Relaxed structures: Pnma BaBr2(100) on P3221 SiO2(10-11)

2 cells of BaBr2(100) on 3 of SiO2(10-11), with [001] along [1-10-1]; the film is strained by +4.4% and −2.3% in the plane and −0.7% along its normal. The learned potential PET-MAD placed the film on the substrate, for up to three pairs of terminations. DFT then relaxed up to 6 Å on each side of the interface, with the rest of the substrate held and the rest of the film rigid, and the same atoms of each slab alone.

The interface (20 Ba, 40 Br, 108 O and 54 Si atoms), relaxed in r2SCAN+rVV10:
222
Lattice="-7.311 -6.8404 0 7.311 -6.8404 0 0 0 53.76" pbc="T T F"
O -0.618 -11.086 6.601
O -3.055 -4.245 6.601
O 1.819 -4.245 6.601
Si -1.241 -10.576 7.894
Si -3.678 -3.736 7.894
Si 1.196 -3.736 7.894
O -1.223 -8.845 8.094
O 3.651 -8.845 8.094
O 1.214 -2.004 8.094
O -2.802 -10.886 8.282
O 2.072 -10.886 8.282
O -0.365 -4.046 8.282
Si -1.845 -7.809 9.056
Si 3.029 -7.809 9.056
Si 0.592 -0.969 9.056
O -6.16 -6.359 9.152
O -1.286 -6.359 9.152
O 3.588 -6.359 9.152
Si 1.095 -11.535 9.343
O -0.416 -11.012 9.29
Si -1.342 -4.695 9.343
Si 3.532 -4.695 9.343
O -2.853 -4.172 9.29
O 2.021 -4.172 9.29
O -3.141 -8.167 9.899
O 1.733 -8.167 9.899
O -0.704 -1.326 9.899
O 1.631 -11.27 10.851
O -0.806 -4.429 10.851
O 4.068 -4.429 10.851
Si -3.751 -7.775 11.373
Si 1.123 -7.775 11.373
Si 5.997 -7.775 11.373
O -5.261 -8.377 11.468
O -0.387 -8.377 11.468
O 4.487 -8.377 11.468
O -3.767 -6.181 11.476
O 1.107 -6.181 11.476
O 5.981 -6.181 11.476
Si -4.716 -4.979 12.002
Si 0.158 -4.979 12.002
Si 5.032 -4.979 12.002
O -1.33 -10.636 12.547
O -2.799 -8.429 12.488
O 2.075 -8.429 12.488
O -3.767 -3.795 12.547
O 1.107 -3.795 12.547
O -0.362 -1.588 12.488
Si -1.305 -9.024 12.674
Si 3.569 -9.024 12.674
Si 1.132 -2.183 12.674
O -5.636 -5.576 13.184
O -0.762 -5.576 13.184
O 4.112 -5.576 13.184
O -0.762 -8.64 14.142
O 4.112 -8.64 14.142
O 1.675 -1.8 14.142
Si 1.132 -12.033 14.652
Si -1.305 -5.192 14.652
Si 3.569 -5.192 14.652
O -0.345 -12.648 14.847
O 1.107 -10.421 14.779
O -2.782 -5.807 14.847
O 2.092 -5.807 14.847
O -1.33 -3.581 14.779
O 3.544 -3.581 14.779
Si -4.701 -9.226 15.324
Si 0.173 -9.226 15.324
Si -2.264 -2.385 15.324
O -5.219 -5.804 15.8
O -0.345 -5.804 15.8
O 4.529 -5.804 15.8
O -3.767 -8.031 15.869
O 1.107 -8.031 15.869
O 5.981 -8.031 15.869
Si -3.742 -6.419 15.995
Si 1.132 -6.419 15.995
Si 6.006 -6.419 15.995
O -0.762 -9.812 16.505
O 4.112 -9.812 16.505
O 1.675 -2.971 16.505
O -0.762 -12.876 17.464
O -3.199 -6.035 17.464
O 1.675 -6.035 17.464
Si -1.305 -9.428 17.974
Si 3.569 -9.428 17.974
Si 1.132 -2.588 17.974
O -6.204 -7.816 18.101
O -1.33 -7.816 18.101
O 3.544 -7.816 18.101
O -2.782 -10.043 18.169
O 2.092 -10.043 18.169
O -0.345 -3.202 18.169
Si 0.173 -13.462 18.645
Si -2.264 -6.621 18.645
Si 2.61 -6.621 18.645
O -0.345 -10.04 19.122
O -2.782 -3.2 19.122
O 2.092 -3.2 19.122
O 1.107 -12.267 19.19
O -1.33 -5.426 19.19
O 3.544 -5.426 19.19
Si 1.132 -10.655 19.317
Si -1.305 -3.814 19.317
Si 3.569 -3.814 19.317
O -3.199 -7.207 19.827
O 1.675 -7.207 19.827
O 6.549 -7.207 19.827
O -3.199 -10.271 20.785
O 1.675 -10.271 20.785
O -0.762 -3.431 20.785
O -0.385 -7.433 21.321
Si -3.753 -6.773 21.279
Si 1.074 -6.791 21.255
Si 5.977 -6.799 21.279
O -1.317 -12.034 21.402
O -5.26 -7.307 21.444
O -3.741 -5.166 21.428
O 1.137 -5.204 21.426
O 4.43 -7.31 21.483
Si -2.249 -10.841 21.962
Si 2.597 -10.846 21.985
Si 0.236 -3.947 21.955
O 1.226 -2.747 22.339
O -1.289 -9.635 22.429
O 3.537 -9.599 22.408
O -2.777 -7.412 22.402
O -0.397 -0.634 22.403
Si -1.31 -8.036 22.524
O 1.951 -7.445 22.643
Si 1.129 -1.155 22.586
Si 3.609 -8.035 22.665
O 1.662 -11.36 23.189
O -0.59 -4.461 23.22
O 4.161 -4.543 23.179
O -0.503 -7.602 23.856
O -5.633 -7.623 24.038
O 4.171 -7.677 24.105
Si 1.024 -7.763 24.291
O -3.529 -9.172 24.54
O 1.544 -9.22 24.597
Si 3.688 -3.947 24.622
Si 1.312 -10.846 24.712
Si -1.09 -3.956 24.691
O -0.977 -2.32 24.711
O -2.643 -4.314 24.778
O 2.163 -4.328 24.903
O -0.208 -11.103 25.123
Si -4.418 -7.931 25.069
Si 5.366 -7.96 25.205
O -3.477 -6.679 25.216
O 1.456 -6.717 25.362
O 6.189 -6.615 25.397
O 2.305 -11.5 25.761
O -0.181 -4.65 25.82
O 4.604 -4.522 25.798
Si -3.457 -5.191 25.911
Si 1.345 -5.19 26.038
Si -1.208 -11.964 26.108
Br -5.443 -8.45 26.976
Br 4.372 -8.556 27.065
O -2.817 -5.147 27.311
O 1.895 -5.269 27.503
O -1.031 -11.982 27.658
Br -1.432 -8.245 27.651
Br 2.097 -10.608 28.936
Ba 1.371 -7.569 28.914
Ba 3.935 -3.747 28.891
Ba 0.187 -13.165 29.524
Ba -2.215 -4.793 29.596
Br 0.37 -2.788 29.818
Br 4.18 -6.623 30.119
Br -0.657 -10.36 31.144
Br -4.091 -6.986 31.082
Br 0.129 -6.278 31.567
Br 4.13 -9.691 31.994
Br 3.101 -3.677 32.325
Br 6.856 -7.035 32.614
Ba 1.838 -11.819 33.404
Ba -1.817 -8.399 33.404
Ba 3.669 -6.689 33.427
Ba 0.013 -3.269 33.427
Br 1.324 -8.756 34.273
Br -2.332 -5.335 34.273
Br -1.639 -11.477 35.239
Br -5.294 -8.057 35.239
Br 5.114 -8.703 35.68
Br 1.459 -5.282 35.68
Br 2.149 -11.43 36.65
Br -1.507 -8.01 36.65
Ba -0.195 -13.494 37.492
Ba -3.851 -10.074 37.492
Ba 1.632 -8.365 37.519
Ba -2.024 -4.945 37.519
Br 3.977 -6.3 38.359
Br 0.322 -2.88 38.359
Br -0.373 -10.416 39.331
Br -4.028 -6.996 39.331
Br 3.844 -9.77 39.771
Br 0.188 -6.35 39.771
Br 6.807 -7.046 40.738
Br 3.152 -3.626 40.738
Ba 1.838 -11.819 41.585
Ba -1.817 -8.399 41.585
Ba 3.669 -6.689 41.608
Ba 0.013 -3.269 41.608
Br 1.315 -8.731 42.421
Br -2.34 -5.311 42.421
Br -1.691 -11.492 43.456
Br -5.347 -8.071 43.456
Br 5.104 -8.713 43.966
Br 1.449 -5.293 43.966
Br 2.149 -11.312 44.808
Br -1.507 -7.892 44.808
Ba 1.53 -8.313 45.608
Ba -2.125 -4.892 45.608
Ba -0.133 -13.509 45.877
Ba -3.788 -10.089 45.877
Br 3.867 -6.44 46.899
Br 0.211 -3.019 46.899
Br -0.601 -10.491 47.188
Br -4.256 -7.071 47.188

The strained slab of Pnma BaBr2(100) alone (20 Ba and 40 Br atoms), relaxed in r2SCAN+rVV10:
60
Lattice="-7.311 -6.8404 0 7.311 -6.8404 0 0 0 33.6" pbc="T T F"
Br -5.236 -8.332 6.853
Br 4.715 -9.004 7.369
Br -1.18 -7.821 7.731
Br 1.902 -11.534 8.025
Ba -0.234 -0.279 8.665
Ba -2.232 -4.97 8.873
Ba -3.568 -9.75 9.028
Ba 1.738 -8.517 9.004
Br 3.936 -6.098 9.496
Br 0.422 -3.218 9.719
Br -0.455 -10.372 10.724
Br -3.931 -7.026 10.789
Br 3.889 -9.743 11.248
Br 0.261 -6.447 11.229
Br 6.847 -7.098 11.978
Br 3.19 -3.648 12.186
Ba 1.881 -11.847 12.985
Ba -1.774 -8.427 12.985
Ba 3.712 -6.718 13.008
Ba 0.056 -3.297 13.008
Br 1.367 -8.784 13.854
Br -2.289 -5.364 13.854
Br -1.596 -11.505 14.82
Br -5.251 -8.085 14.82
Br 5.157 -8.731 15.261
Br 1.502 -5.311 15.261
Br 2.192 -11.459 16.231
Br -1.464 -8.039 16.231
Ba -0.152 -13.523 17.073
Ba -3.808 -10.103 17.073
Ba 1.675 -8.394 17.1
Ba -1.981 -4.973 17.1
Br 4.021 -6.329 17.941
Br 0.365 -2.908 17.941
Br -0.329 -10.445 18.912
Br -3.985 -7.025 18.912
Br 3.887 -9.799 19.352
Br 0.231 -6.378 19.352
Br 6.851 -7.074 20.319
Br 3.195 -3.654 20.319
Ba 1.881 -11.847 21.166
Ba -1.774 -8.427 21.166
Ba 3.712 -6.718 21.189
Ba 0.056 -3.297 21.189
Br 1.358 -8.759 22.003
Br -2.297 -5.339 22.003
Br -1.648 -11.52 23.038
Br -5.304 -8.1 23.038
Br 5.148 -8.742 23.547
Br 1.492 -5.321 23.547
Br 2.192 -11.341 24.389
Br -1.464 -7.921 24.389
Ba 1.573 -8.341 25.189
Ba -2.082 -4.921 25.189
Ba -0.09 -13.538 25.458
Ba -3.745 -10.118 25.458
Br 3.91 -6.468 26.48
Br 0.255 -3.048 26.48
Br -0.557 -10.52 26.769
Br -4.213 -7.1 26.769

The interface (20 Ba, 40 Br, 108 O and 54 Si atoms), relaxed in r2SCAN+rVV10:
222
Lattice="-7.311 -6.8404 0 7.311 -6.8404 0 0 0 56" pbc="T T F"
O -0.618 -11.086 7.426
O -3.055 -4.245 7.426
O 1.819 -4.245 7.426
Si -1.241 -10.576 8.719
Si -3.678 -3.736 8.719
Si 1.196 -3.736 8.719
O -1.223 -8.845 8.918
O 3.651 -8.845 8.918
O 1.214 -2.004 8.918
O -2.802 -10.886 9.107
O 2.072 -10.886 9.107
O -0.365 -4.046 9.107
Si -1.845 -7.809 9.881
Si 3.029 -7.809 9.881
Si 0.592 -0.969 9.881
O -6.16 -6.359 9.977
O -1.286 -6.359 9.977
O 3.588 -6.359 9.977
O -0.416 -11.012 10.115
O -2.853 -4.172 10.115
O 2.021 -4.172 10.115
Si 1.095 -11.535 10.168
Si -1.342 -4.695 10.168
Si 3.532 -4.695 10.168
O -3.141 -8.167 10.724
O 1.733 -8.167 10.724
O -0.704 -1.326 10.724
O 1.631 -11.27 11.676
O -0.806 -4.429 11.676
O 4.068 -4.429 11.676
Si -3.751 -7.775 12.198
Si 1.123 -7.775 12.198
Si 5.997 -7.775 12.198
O -5.261 -8.377 12.293
O -0.387 -8.377 12.293
O 4.487 -8.377 12.293
O -3.767 -6.181 12.301
O 1.107 -6.181 12.301
O 5.981 -6.181 12.301
Si -4.716 -4.979 12.827
Si 0.158 -4.979 12.827
Si 5.032 -4.979 12.827
O -2.799 -8.429 13.313
O 2.075 -8.429 13.313
O -0.362 -1.588 13.313
O -1.33 -10.636 13.372
O -3.767 -3.795 13.372
O 1.107 -3.795 13.372
Si -1.305 -9.024 13.499
Si 3.569 -9.024 13.499
Si 1.132 -2.183 13.499
O -5.636 -5.576 14.009
O -0.762 -5.576 14.009
O 4.112 -5.576 14.009
O -0.762 -8.64 14.967
O 4.112 -8.64 14.967
O 1.675 -1.8 14.967
Si 1.132 -12.033 15.477
Si -1.305 -5.192 15.477
Si 3.569 -5.192 15.477
O 1.107 -10.421 15.604
O -1.33 -3.581 15.604
O 3.544 -3.581 15.604
O -0.345 -12.648 15.672
O -2.782 -5.807 15.672
O 2.092 -5.807 15.672
Si -4.701 -9.226 16.149
Si 0.173 -9.226 16.149
Si -2.264 -2.385 16.149
O -5.219 -5.804 16.625
O -0.345 -5.804 16.625
O 4.529 -5.804 16.625
O -3.767 -8.031 16.694
O 1.107 -8.031 16.694
O 5.981 -8.031 16.694
Si -3.742 -6.419 16.82
Si 1.132 -6.419 16.82
Si 6.006 -6.419 16.82
O -0.762 -9.812 17.331
O 4.112 -9.812 17.331
O 1.675 -2.971 17.331
O -0.762 -12.876 18.289
O -3.199 -6.035 18.289
O 1.675 -6.035 18.289
Si -1.305 -9.428 18.799
Si 3.569 -9.428 18.799
Si 1.132 -2.588 18.799
O -6.204 -7.816 18.925
O -1.33 -7.816 18.925
O 3.544 -7.816 18.925
O -2.782 -10.043 18.994
O 2.092 -10.043 18.994
O -0.345 -3.202 18.994
Si 0.173 -13.462 19.47
Si -2.264 -6.621 19.47
Si 2.61 -6.621 19.47
O -0.345 -10.04 19.947
O -2.782 -3.2 19.947
O 2.092 -3.2 19.947
O 1.107 -12.267 20.015
O -1.33 -5.426 20.015
O 3.544 -5.426 20.015
Si 1.132 -10.655 20.142
Si -1.305 -3.814 20.142
Si 3.569 -3.814 20.142
O -3.199 -7.207 20.652
O 1.675 -7.207 20.652
O 6.549 -7.207 20.652
O -3.199 -10.271 21.61
O 1.675 -10.271 21.61
O -0.762 -3.431 21.61
O -5.28 -7.39 22.136
Si -3.809 -6.775 22.069
Si 1.104 -6.798 22.105
Si 5.983 -6.784 22.105
O -3.716 -5.189 22.23
O 1.129 -5.191 22.216
O -1.326 -12.018 22.25
O -0.444 -7.318 22.292
O 4.481 -7.327 22.278
Si -2.295 -10.862 22.822
Si 2.671 -10.796 22.779
Si 0.21 -3.986 22.774
O -1.353 -9.613 23.234
O 3.635 -9.589 23.202
O 2.037 -7.465 23.239
O 1.174 -2.774 23.224
O -0.359 -0.576 23.241
Si 1.121 -1.174 23.338
Si 3.56 -7.996 23.435
O -2.941 -7.453 23.439
Si -1.289 -8.043 23.457
O 1.819 -11.363 23.999
O 4.101 -4.555 24.041
O -0.681 -4.506 23.994
O -5.4 -7.572 24.676
O -0.746 -7.686 24.903
O 4.124 -7.613 24.884
Si -3.869 -7.76 25.097
O -3.412 -9.239 25.373
Si -1.19 -3.961 25.442
Si 1.306 -10.902 25.48
O 1.359 -9.259 25.495
O -1.108 -2.335 25.453
O -0.224 -11.357 25.553
O -2.727 -4.366 25.6
Si 3.729 -4.021 25.557
Si 0.446 -8.02 25.979
Si 5.245 -7.99 25.999
O 2.24 -4.348 26.026
O -3.39 -6.735 26.158
O 1.313 -6.705 26.175
O 6.123 -6.744 26.386
O 2.252 -11.561 26.591
O -0.278 -4.595 26.585
O 4.761 -4.53 26.652
Si -1.044 -12.009 26.829
Si -3.505 -5.196 26.797
Si 1.189 -5.236 26.946
Br 4.113 -8.706 27.777
Br -0.583 -8.522 27.851
O -0.332 -11.761 28.18
O -2.886 -5.135 28.215
O 1.294 -5.384 28.5
Br 1.087 -1.806 28.672
Br 4.4 -5.608 29.883
Ba -1.312 -4.129 29.864
Ba 1.82 -7.302 30.137
Ba 0.29 -12.718 30.317
Ba -3.625 -9.472 30.374
Br 2.613 -10.451 30.75
Br -1.323 -7.236 30.913
Br 5.786 -8.103 31.967
Br 1.606 -4.459 31.98
Br -1.126 -10.572 32.544
Br -4.803 -7.26 32.468
Br 1.764 -7.92 33.343
Br -1.944 -4.576 33.301
Ba 2.276 -11.015 34.231
Ba -1.379 -7.595 34.231
Ba 4.101 -5.884 34.208
Ba 0.446 -2.464 34.208
Br -0.069 -13.082 35.078
Br -3.724 -9.662 35.078
Br 4.28 -8.963 36.044
Br 0.624 -5.543 36.044
Br 0.066 -9.609 36.485
Br -3.589 -6.188 36.485
Br 4.412 -5.496 37.455
Br 0.756 -2.076 37.455
Ba 0.239 -12.691 38.324
Ba -3.416 -9.271 38.324
Ba 2.068 -7.56 38.297
Ba -1.588 -4.14 38.297
Br 2.585 -10.626 39.164
Br -1.071 -7.206 39.164
Br 5.546 -7.902 40.136
Br 1.89 -4.482 40.136
Br -1.204 -10.676 40.576
Br -4.86 -7.256 40.576
Br 1.759 -7.952 41.543
Br -1.896 -4.532 41.543
Ba 2.276 -11.015 42.412
Ba -1.379 -7.595 42.412
Ba 4.101 -5.884 42.389
Ba 0.446 -2.464 42.389
Br -0.059 -13.084 43.342
Br -3.715 -9.664 43.342
Br 4.24 -8.95 44.141
Br 0.585 -5.529 44.141
Br 0.062 -9.615 44.681
Br -3.594 -6.195 44.681
Br 4.344 -5.568 45.751
Br 0.688 -2.147 45.751
Ba 1.985 -7.617 46.298
Ba -1.671 -4.197 46.298
Ba 0.483 -12.547 46.687
Ba -3.172 -9.127 46.687
Br 2.896 -10.274 47.704
Br -0.76 -6.854 47.704
Br -1.246 -10.756 48.569
Br -4.902 -7.336 48.569

The strained slab of Pnma BaBr2(100) alone (20 Ba and 40 Br atoms), relaxed in r2SCAN+rVV10:
60
Lattice="-7.311 -6.8404 0 7.311 -6.8404 0 0 0 33.6" pbc="T T F"
Br 4.432 -9.407 6.564
Br -0.226 -10.069 7.086
Br 1.185 -2.048 7.443
Br 4.276 -5.763 7.734
Ba 2.134 -8.179 8.381
Ba 0.141 -12.875 8.59
Ba -3.205 -9.586 8.714
Ba -1.203 -3.973 8.74
Br -1.011 -7.162 9.211
Br -4.522 -4.278 9.438
Br 1.915 -4.599 10.436
Br 5.746 -8.09 10.504
Br -4.687 -7.512 10.939
Br -1.057 -10.808 10.962
Br 1.901 -8.16 11.695
Br -1.754 -4.711 11.9
Ba 2.423 -11.2 12.721
Ba -1.233 -7.78 12.721
Ba 4.248 -6.069 12.698
Ba 0.592 -2.649 12.698
Br 0.078 -13.267 13.567
Br -3.578 -9.847 13.567
Br 4.426 -9.148 14.533
Br 0.771 -5.728 14.533
Br 0.213 -9.793 14.974
Br -3.443 -6.373 14.974
Br 4.559 -5.681 15.944
Br 0.903 -2.261 15.944
Ba 0.386 -12.876 16.813
Ba -3.27 -9.456 16.813
Ba 2.214 -7.745 16.787
Ba -1.441 -4.325 16.787
Br 2.732 -10.811 17.654
Br -0.924 -7.391 17.654
Br 5.693 -8.087 18.625
Br 2.037 -4.667 18.625
Br -1.058 -10.861 19.066
Br -4.713 -7.441 19.066
Br 1.906 -8.137 20.032
Br -1.75 -4.717 20.032
Ba 2.423 -11.2 20.902
Ba -1.233 -7.78 20.902
Ba 4.248 -6.069 20.879
Ba 0.592 -2.649 20.879
Br 0.087 -13.269 21.832
Br -3.568 -9.849 21.832
Br 4.387 -9.135 22.631
Br 0.731 -5.714 22.631
Br 0.208 -9.8 23.171
Br -3.447 -6.38 23.171
Br 4.49 -5.753 24.241
Br 0.835 -2.332 24.241
Ba 2.132 -7.802 24.788
Ba -1.524 -4.381 24.788
Ba 0.63 -12.732 25.177
Ba -3.025 -9.312 25.177
Br 3.042 -10.459 26.193
Br -0.613 -7.038 26.193
Br -1.099 -10.941 27.058
Br -4.755 -7.521 27.058

The interface (20 Ba, 40 Br, 108 O and 54 Si atoms), relaxed in r2SCAN+rVV10:
222
Lattice="-7.311 -6.8404 0 7.311 -6.8404 0 0 0 53.76" pbc="T T F"
O -4.094 -6.699 6.839
O 0.78 -6.699 6.839
O 5.654 -6.699 6.839
O -1.694 -8.196 6.986
O 3.18 -8.196 6.986
O 0.743 -1.355 6.986
Si -2.732 -6.988 7.449
Si 2.142 -6.988 7.449
Si 7.016 -6.988 7.449
O -3.172 -10.365 7.571
O 1.702 -10.365 7.571
O -0.735 -3.524 7.571
Si -1.994 -9.377 8.029
Si 2.88 -9.377 8.029
Si 0.443 -2.537 8.029
O 0.51 -12.634 8.183
O -1.927 -5.794 8.183
O 2.947 -5.794 8.183
Si 0.67 -11.102 8.576
O -0.741 -10.239 8.593
Si -1.767 -4.262 8.576
Si 3.107 -4.262 8.576
O -3.178 -3.399 8.593
O 1.696 -3.399 8.593
O -2.891 -8.199 9.028
O 1.983 -8.199 9.028
O -0.454 -1.358 9.028
O 1.455 -11.072 10.026
O -0.982 -4.232 10.026
O 3.892 -4.232 10.026
Si -3.702 -7.757 10.418
Si 1.172 -7.757 10.418
Si 6.046 -7.757 10.418
O -3.898 -6.143 10.397
O 0.976 -6.143 10.397
O 5.85 -6.143 10.397
O -5.158 -8.42 10.619
O -0.284 -8.42 10.619
O 4.59 -8.42 10.619
Si -4.792 -4.936 11.036
Si 0.082 -4.936 11.036
Si 4.956 -4.936 11.036
O -1.33 -10.636 11.615
O -2.744 -8.309 11.594
O 2.13 -8.309 11.594
O -3.767 -3.795 11.615
O 1.107 -3.795 11.615
O -0.307 -1.468 11.594
Si -1.305 -9.024 11.741
Si 3.569 -9.024 11.741
Si 1.132 -2.183 11.741
O -5.636 -5.576 12.251
O -0.762 -5.576 12.251
O 4.112 -5.576 12.251
O -0.762 -8.64 13.21
O 4.112 -8.64 13.21
O 1.675 -1.8 13.21
Si 1.132 -12.033 13.72
Si -1.305 -5.192 13.72
Si 3.569 -5.192 13.72
O 1.107 -10.421 13.846
O -1.33 -3.581 13.846
O 3.544 -3.581 13.846
O -0.345 -12.648 13.915
O -2.782 -5.807 13.915
O 2.092 -5.807 13.915
Si -4.701 -9.226 14.391
Si 0.173 -9.226 14.391
Si -2.264 -2.385 14.391
O -3.767 -8.031 14.936
O 1.107 -8.031 14.936
O 5.981 -8.031 14.936
O -5.219 -5.804 14.868
O -0.345 -5.804 14.868
O 4.529 -5.804 14.868
Si -3.742 -6.419 15.063
Si 1.132 -6.419 15.063
Si 6.006 -6.419 15.063
O -0.762 -9.812 15.573
O 4.112 -9.812 15.573
O 1.675 -2.971 15.573
O -0.762 -12.876 16.531
O -3.199 -6.035 16.531
O 1.675 -6.035 16.531
Si -1.305 -9.428 17.041
Si 3.569 -9.428 17.041
Si 1.132 -2.588 17.041
O -2.782 -10.043 17.236
O 2.092 -10.043 17.236
O -6.204 -7.816 17.168
O -1.33 -7.816 17.168
O 3.544 -7.816 17.168
O -0.345 -3.202 17.236
Si 0.173 -13.462 17.713
Si -2.264 -6.621 17.713
Si 2.61 -6.621 17.713
O -0.345 -10.04 18.189
O -2.782 -3.2 18.189
O 2.092 -3.2 18.189
O 1.107 -12.267 18.258
O -1.33 -5.426 18.258
O 3.544 -5.426 18.258
Si 1.132 -10.655 18.384
Si -1.305 -3.814 18.384
Si 3.569 -3.814 18.384
O -3.199 -7.207 18.894
O 1.675 -7.207 18.894
O 6.549 -7.207 18.894
O -3.199 -10.271 19.853
O 1.675 -10.271 19.853
O -0.762 -3.431 19.853
Si -3.715 -6.811 20.368
Si 1.135 -6.83 20.37
Si 6.031 -6.81 20.379
O -1.278 -12.032 20.461
O -5.2 -7.406 20.54
O -3.73 -5.196 20.474
O 1.12 -5.214 20.494
O -0.346 -7.426 20.579
O 4.556 -7.363 20.72
Si -2.235 -10.855 21.009
Si 2.655 -10.832 21.012
Si 0.21 -3.992 21.01
O 3.609 -9.644 21.53
O -2.767 -7.429 21.519
O 2.086 -7.45 21.515
O 1.158 -2.81 21.547
O -0.306 -0.601 21.494
O -1.322 -9.662 21.576
Si -1.291 -8.051 21.742
Si 1.175 -1.194 21.695
Si 3.554 -8.047 21.797
O 4.136 -4.636 22.169
O -0.739 -4.521 22.211
O 1.775 -11.381 22.25
O -5.601 -7.654 23.154
O -0.756 -7.703 23.21
O 3.887 -7.804 23.361
Si 3.552 -4.282 23.624
Si 1.248 -10.983 23.717
Si -1.329 -4.263 23.666
O -3.904 -9.547 23.825
O -2.69 -5.124 23.795
O 2.123 -5.028 23.785
O -0.241 -11.571 23.868
O 1.148 -9.406 23.919
O -1.59 -2.731 24.046
Si -4.887 -8.39 24.428
O 6.135 -7.056 24.381
Si 0.021 -8.356 24.511
Si 4.958 -8.191 24.523
O 4.558 -4.915 24.732
Si -1.268 -12.357 24.782
O -5.088 -4.857 24.827
O -0.28 -4.779 24.808
Si -3.706 -5.666 24.902
Si 1.137 -5.56 24.928
O -3.856 -7.236 24.984
O 0.993 -7.124 25
O 1.433 -2.035 25.538
O -0.933 -8.871 25.642
O 4.595 -8.29 26.062
Br -0.745 -12.213 26.948
Br -2.68 -5.302 26.916
Br 1.914 -5.001 26.939
Ba -0.435 -2.675 26.859
Br 1.823 -9.547 27.456
Ba -1.213 -8.863 28.1
Ba 3.808 -7.302 28.503
Ba -5.212 -5.399 28.989
Br 3.964 -4.109 29.315
Br -0.119 -0.851 29.381
Br 0.727 -7.058 30.174
Br -2.997 -3.441 30.262
Br -3.365 -7.467 30.543
Br 0.012 -10.988 30.909
Br 4.439 -6.878 31.723
Br 0.833 -3.459 31.698
Ba 2.111 -8.94 32.565
Ba -1.544 -5.52 32.565
Ba 3.936 -3.809 32.588
Ba 0.281 -0.389 32.588
Br -1.03 -8.583 33.434
Br -4.685 -5.163 33.434
Br 1.933 -5.861 34.4
Br -1.723 -2.441 34.4
Br -1.165 -12.056 34.841
Br -4.82 -8.636 34.841
Br 1.801 -9.329 35.811
Br -1.855 -5.908 35.811
Ba -1.338 -8.973 36.68
Ba 4.145 -7.264 36.653
Ba -4.993 -5.553 36.68
Ba 0.489 -3.844 36.653
Br 3.628 -4.198 37.52
Br -0.028 -0.778 37.52
Br 0.666 -6.922 38.492
Br -2.989 -3.502 38.492
Br 0.106 -10.989 38.932
Br -3.55 -7.569 38.932
Br 4.453 -6.872 39.899
Br 0.798 -3.452 39.899
Ba 2.111 -8.94 40.746
Ba -1.544 -5.52 40.746
Ba 3.936 -3.809 40.769
Ba 0.281 -0.389 40.769
Br -1.039 -8.581 41.698
Br -4.695 -5.161 41.698
Br 1.972 -5.875 42.498
Br -1.683 -2.454 42.498
Br -1.16 -12.049 43.038
Br -4.816 -8.629 43.038
Br 1.869 -9.257 44.107
Br -1.787 -5.837 44.107
Ba 4.228 -7.207 44.654
Ba 0.572 -3.787 44.654
Ba -1.582 -9.118 45.043
Ba -5.237 -5.697 45.043
Br 3.317 -4.551 46.06
Br -0.339 -1.131 46.06
Br 0.147 -10.909 46.925
Br -3.508 -7.489 46.925
